Relaxed structures from a DFT study of C on Si's site next to a vacancy of Si in SiO2 (P3221)

They can include metastable forms, forms that only their symmetry keeps from distorting, and reference structures, such as a clean host or a free molecule. Many lattices were held, and may come from another functional. Learned potentials proposed many of the starting structures, and made any amorphous part.

A supercell with the defect (1 C, 96 O and 46 Si atoms, charge -4), relaxed in r2SCAN:
143
Lattice="-12.2981 4.2602 0 -2.4596 -12.7805 0 7.3788 4.2602 10.8321" pbc="T T T"
Si -11.005 -2.044 0.137
Si -8.488 2.201 0.068
O -4.611 -1.896 0.543
O -4.557 -10.215 0.606
O -11.987 -5.863 0.621
O -9.46 -1.843 0.588
O -11.979 2.43 0.621
O -7.063 -6.051 0.704
O -7.034 2.468 0.704
O -2.101 -10.965 1.141
O -9.57 -6.858 1.053
O -7.03 -2.677 1.105
O -2.152 -2.469 1.142
O -4.539 1.869 1.202
O -4.495 -6.831 1.285
O -9.513 1.902 1.276
O -11.858 -2.329 1.464
Si -10.982 -6.508 1.729
Si -3.545 -10.636 1.779
Si -5.91 -6.546 1.805
Si -8.451 -2.32 1.769
Si -3.617 -2.232 1.771
Si -5.998 2.019 1.865
Si -11.005 2.061 1.858
O -11.64 -7.85 2.338
O -6.636 -7.866 2.503
O -8.983 -3.649 2.5
O -6.422 0.602 2.498
O -1.606 0.789 2.496
O -4.135 -3.514 2.575
O 0.866 -3.543 2.609
O -8.318 -1.11 2.808
O -3.556 -0.959 2.774
O -3.39 -9.467 2.865
O -1.368 -7.701 2.896
O -10.786 -5.493 2.946
O 1.243 -1.001 2.944
Si -0.059 -6.757 3.004
O -6.007 -5.376 2.993
O -6.014 3.142 3.029
Si -2.669 0.149 3.529
Si -7.565 -8.446 3.645
Si -10.008 -4.227 3.612
Si -7.438 -0.039 3.609
Si -10.03 4.325 3.576
Si -2.55 -8.402 3.733
O -0.43 -5.374 3.728
Si -5.083 -4.256 3.665
O -11.18 -3.174 3.876
Si 0.15 -3.893 4.051
O -8.373 1.161 4.131
O -3.635 1.318 4.092
O -1.157 -2.899 4.21
O -8.541 -7.318 4.265
O 1.37 1.181 4.313
O -3.578 -7.347 4.358
O -6.06 -3.166 4.362
O -9.008 3.646 4.621
O -4.104 -4.836 4.823
O -6.527 -0.636 4.796
O -1.895 -0.462 4.802
O -9.189 -4.833 4.863
O -4.214 3.737 4.877
O -1.845 -9.19 4.96
O 1.075 -3.628 5.304
Si -8.489 2.265 5.3
Si -8.621 -6.22 5.449
Si -1.241 -1.813 5.415
Si -3.661 2.308 5.371
Si -3.569 -6.203 5.503
Si -6.109 -2.03 5.52
Si 1.22 2.231 5.538
O -9.031 -1.9 5.574
O -7.014 2.525 5.929
O -4.58 -1.75 6.031
O -2.184 2.459 5.999
O -7.157 -6.029 6.111
O -2.127 -6.016 6.146
O 0.183 -1.459 6.053
O 2.672 2.477 6.168
O 2.863 -2.431 6.498
O -4.608 1.69 6.522
O -4.648 -6.685 6.623
O -2.163 -2.398 6.615
O -7.14 5.99 6.594
O 0.211 1.668 6.681
Si 1.233 -2.561 6.762
O 0.356 -7.008 6.865
O -6.876 -2.491 6.859
Si -8.545 -2.251 6.995
Si -6.076 1.99 7.128
Si -6.109 -6.499 7.249
Si -3.637 -2.257 7.231
Si -1.277 1.952 7.244
Si -1.067 -6.625 7.289
Si 3.714 1.954 7.283
O 0.671 -3.752 7.724
O -4.119 -3.68 7.829
O -9.068 -3.604 7.804
O 3.217 0.527 7.825
O -6.618 0.632 7.785
O -1.946 -7.906 7.883
O -1.896 0.618 7.9
O -4.081 4.886 7.935
O 3.7 -5.357 8.215
O 1.395 -1.426 8.162
O -5.959 3.143 8.245
O -6.054 -5.379 8.413
O -1.283 3.07 8.403
O -1.195 -5.481 8.498
O -3.642 -1.207 8.474
O 3.857 3.05 8.454
Si -0.165 -4.328 8.946
Si 2.301 -0.349 8.858
Si -7.625 -0.024 8.882
Si 2.331 -8.501 8.961
Si -5.018 -4.302 9.014
Si -5.055 4.205 9.039
Si -2.706 -0.061 9.127
Si -0.24 4.132 9.052
O 3.722 -3.067 9.458
O -1.036 -3.142 9.638
O 1.438 0.756 9.701
O -6.006 5.336 9.677
O 1.418 -7.455 9.778
O -5.873 -3.167 9.754
O -3.665 0.999 9.891
O 3.398 -0.91 9.962
O -6.685 -0.677 10.038
O 0.787 3.317 10.002
O -1.102 5.162 9.952
O -4.042 -5.011 10.089
O 0.834 -4.891 10.103
C 4.175 -1.981 10.127
O 5.788 3.619 10.095
O -1.658 -0.663 10.193
O -4.151 3.537 10.2
O 5.239 -1.931 10.685
Si 1.339 1.988 10.726
Si 1.358 -6.223 10.809
Si -1.08 -2.055 10.818
Si -6.047 -1.946 10.783
Si 6.233 2.243 10.794

A supercell with the defect (1 C, 96 O and 46 Si atoms, charge -4), relaxed in PBEsol:
143
Lattice="-12.2981 4.2602 0 -2.4596 -12.7805 0 7.3788 4.2602 10.8321" pbc="T T T"
Si -1.184 -2.064 0.011
Si -8.48 2.212 0.044
Si -11.001 -2.039 0.131
O -4.576 -1.943 0.51
O -4.507 -10.224 0.564
O -11.92 -5.858 0.594
O -9.447 -1.826 0.575
O -11.988 2.407 0.608
O -7.046 -6.001 0.668
O -7.021 2.523 0.672
O -9.517 -6.868 1.1
O -7.012 -2.677 1.109
O -2.046 -10.899 1.226
O -2.156 -2.543 1.221
O -4.515 1.903 1.212
O -4.485 -6.82 1.254
O -9.501 1.859 1.259
O -11.851 -2.339 1.466
Si -10.959 -6.532 1.729
Si -3.533 -10.607 1.795
Si -5.908 -6.529 1.787
Si -8.446 -2.327 1.765
Si -3.644 -2.243 1.807
Si -11 2.031 1.842
Si -6 2.04 1.841
O -11.637 -7.885 2.308
O -6.653 -7.873 2.449
O -8.986 -3.697 2.445
O -6.451 0.595 2.403
O -1.592 0.806 2.495
O 0.851 -3.581 2.587
O -4.232 -3.458 2.669
O -3.582 -0.907 2.729
O -3.45 -9.419 2.88
O -1.335 -7.741 2.906
O -8.337 -1.146 2.854
O 1.235 -1.031 2.938
Si -0.044 -6.761 3.013
O -10.829 -5.52 2.974
O -6.025 -5.4 3.014
O -6.032 3.135 3.043
Si -2.687 0.176 3.516
Si -7.569 -8.433 3.625
Si -10.006 -4.255 3.58
Si -7.404 -0.033 3.582
Si -10.038 4.314 3.56
Si -2.56 -8.384 3.749
O -0.456 -5.387 3.744
Si -5.184 -4.235 3.752
O -11.12 -3.132 3.888
Si 0.124 -3.89 4.041
O -8.38 1.163 4.095
O -3.655 1.358 4.069
O -8.557 -7.294 4.235
O -1.193 -2.905 4.201
O 1.35 1.185 4.275
O -3.57 -7.291 4.352
O -6.262 -3.255 4.453
O -9.015 3.658 4.629
O -6.449 -0.595 4.743
O -1.908 -0.439 4.79
O -9.186 -4.8 4.867
O -4.164 -4.805 4.896
O -4.213 3.779 4.877
O -1.88 -9.19 4.987
O 1.088 -3.636 5.281
Si -8.493 2.257 5.285
Si -8.614 -6.206 5.439
Si -1.297 -1.813 5.415
Si -3.664 2.334 5.366
Si -3.581 -6.174 5.537
Si 1.205 2.215 5.527
Si -6.414 -2.059 5.6
O -8.241 -2.024 5.698
O -7.013 2.532 5.915
O -4.733 -1.804 5.951
O -2.172 2.484 5.983
O -7.142 -6.014 6.094
O 0.142 -1.473 6.057
O 2.673 2.471 6.142
O -2.127 -5.975 6.171
O 2.86 -2.451 6.495
O -4.599 1.707 6.536
O -2.263 -2.367 6.591
O -7.129 5.999 6.599
O -4.64 -6.724 6.662
Si 1.213 -2.57 6.747
O 0.213 1.62 6.676
O 0.4 -6.951 6.788
Si -6.086 1.98 7.124
O -6.604 -2.617 7.246
Si -3.781 -2.242 7.162
Si -1.28 1.939 7.234
Si -1.032 -6.623 7.269
Si -6.119 -6.507 7.259
Si -8.24 -2.383 7.277
Si 3.705 1.934 7.269
O 0.653 -3.787 7.691
O -1.878 -7.953 7.832
O -9.063 -3.676 7.842
O 3.219 0.493 7.802
O -6.644 0.606 7.765
O -4.105 -3.686 7.853
O -1.924 0.603 7.872
O -4.131 4.871 7.925
O 1.377 -1.458 8.154
O 3.725 -5.407 8.326
O -6.002 3.11 8.279
O -6.093 -5.39 8.436
O -3.76 -1.17 8.419
O -1.265 3.059 8.404
O -1.168 -5.539 8.542
O 3.811 3.031 8.459
Si 2.284 -0.367 8.848
Si -0.159 -4.342 8.949
Si -7.596 -0.006 8.939
Si 2.29 -8.544 9.011
Si -5.052 -4.286 9.012
Si -0.203 4.131 9.023
Si -2.768 -0.079 9.087
Si -5.092 4.195 9.051
O 3.707 -3.072 9.488
O -1.046 -3.161 9.637
O 1.401 0.754 9.661
O -6.07 5.316 9.688
O 1.382 -7.442 9.762
O -5.925 -3.203 9.833
O -3.692 1.014 9.871
O -1.072 5.181 9.904
O 3.368 -0.904 9.984
O 0.821 3.336 10.006
O -4.063 -4.994 10.094
O 0.885 -4.852 10.101
O -6.629 -0.636 10.085
C 4.14 -1.979 10.182
O -1.716 -0.69 10.163
O -4.159 3.56 10.219
O 5.718 3.591 10.174
O 5.215 -1.92 10.732
Si 1.349 1.98 10.712
Si 1.378 -6.203 10.806
Si -1.078 -2.052 10.807
Si -6.014 -1.935 10.819

A supercell with the defect (1 C, 96 O and 46 Si atoms, charge -4), relaxed in RPBE:
143
Lattice="-12.2981 4.2602 0 -2.4596 -12.7805 0 7.3788 4.2602 10.8321" pbc="T T T"
Si -10.991 -2.024 0.106
Si -8.489 2.226 0.051
O -4.573 -1.902 0.512
O -4.524 -10.229 0.584
O -6.989 -6.034 0.645
O -11.938 -5.875 0.605
O -9.432 -1.827 0.556
O -11.944 2.457 0.593
O -7.009 2.49 0.664
O -9.502 -6.846 1.112
O -7.002 -2.691 1.137
O -2.061 -10.974 1.204
O -2.112 -2.489 1.181
O -4.518 1.85 1.245
O -9.483 1.844 1.283
O -4.443 -6.894 1.351
O -11.861 -2.355 1.422
Si -10.958 -6.538 1.743
Si -3.546 -10.674 1.796
Si -5.89 -6.582 1.804
Si -8.457 -2.345 1.767
Si -3.611 -2.27 1.774
Si -10.994 2.028 1.849
Si -6.012 1.999 1.861
O -11.607 -7.921 2.308
O -6.678 -7.918 2.438
O -6.462 0.551 2.44
O -9.014 -3.708 2.454
O -4.135 -3.592 2.532
O -1.615 0.714 2.465
O 0.848 -3.602 2.564
O -1.398 -7.756 2.802
O -3.608 -1.007 2.817
O -3.458 -9.52 2.928
O -8.38 -1.153 2.851
Si -0.097 -6.779 2.959
O -10.846 -5.538 3.005
O -6.042 -5.424 3.024
O 1.242 -1.047 2.97
O -6.066 3.107 3.061
Si -2.692 0.12 3.536
Si -7.588 -8.458 3.632
Si -10.041 -4.243 3.609
Si -7.467 -0.053 3.604
Si -10.022 4.309 3.573
Si -2.568 -8.413 3.719
O -0.526 -5.397 3.685
Si -5.099 -4.279 3.665
O -11.206 -3.158 3.877
Si 0.11 -3.922 4.022
O -8.401 1.179 4.098
O -3.653 1.321 4.082
O -8.563 -7.302 4.243
O -1.198 -2.902 4.169
O -6.093 -3.159 4.33
O 1.357 1.199 4.26
O -3.586 -7.331 4.35
O -9.003 3.677 4.67
O -6.509 -0.6 4.797
O -1.903 -0.452 4.835
O -9.189 -4.793 4.883
O -4.103 -4.807 4.853
O -4.203 3.764 4.877
O -1.803 -9.149 4.963
O 1.048 -3.682 5.287
Si -8.485 2.26 5.309
Si -8.598 -6.2 5.445
Si -1.239 -1.83 5.408
Si -3.641 2.322 5.371
Si -3.542 -6.188 5.516
Si -6.114 -2.023 5.513
Si 1.256 2.243 5.514
O -9.03 -1.79 5.614
O -6.992 2.518 5.928
O -4.557 -1.749 5.998
O 0.206 -1.456 6.029
O -2.139 2.489 5.973
O -7.102 -5.988 6.063
O -2.079 -5.982 6.137
O 2.738 2.472 6.118
O 2.873 -2.48 6.514
O -2.136 -2.447 6.632
O -4.565 1.694 6.557
O -7.074 5.985 6.634
O -4.6 -6.693 6.668
O 0.264 1.659 6.68
Si 1.228 -2.592 6.757
O 0.423 -6.994 6.851
O -6.86 -2.497 6.878
Si -8.54 -2.212 7.027
Si -6.06 1.976 7.146
Si -6.095 -6.495 7.243
Si -3.634 -2.275 7.223
Si -1.242 1.946 7.23
Si -1.018 -6.636 7.282
Si 3.743 1.938 7.283
O 0.68 -3.798 7.725
O -1.894 -7.964 7.828
O -4.131 -3.708 7.82
O -9.067 -3.606 7.799
O 3.242 0.492 7.812
O -6.589 0.595 7.799
O -1.862 0.579 7.852
O -4.095 4.863 7.885
O 1.371 -1.44 8.18
O 3.701 -5.355 8.309
O -5.992 3.129 8.286
O -6.09 -5.393 8.447
O -1.273 3.046 8.425
O -1.198 -5.524 8.542
O -3.653 -1.217 8.477
O 3.831 3.041 8.471
Si 2.273 -0.334 8.866
Si -7.613 0.01 8.942
Si 2.308 -8.485 8.963
Si -5.057 -4.281 9.028
Si -0.175 -4.337 8.967
Si -5.067 4.225 9.034
Si -0.229 4.152 9.036
Si -2.695 -0.057 9.104
O 3.739 -2.996 9.487
O -1.077 -3.132 9.619
O 1.376 0.822 9.636
O -6.034 5.373 9.649
O -5.944 -3.12 9.722
O 1.355 -7.438 9.76
O -3.675 1.036 9.823
O -1.135 5.234 9.854
O 3.331 -0.847 10.057
O -6.668 -0.594 10.14
O 0.784 3.404 10.078
O 5.771 3.667 10.135
O -4.074 -4.933 10.153
O 0.836 -4.844 10.16
C 4.156 -1.908 10.21
O -1.646 -0.628 10.209
O -4.134 3.599 10.214
Si 1.338 2.02 10.728
Si 1.356 -6.216 10.825
Si -1.052 -2.039 10.817
Si -6.04 -1.924 10.813
O 5.216 -1.828 10.791
Si 6.237 2.267 10.801
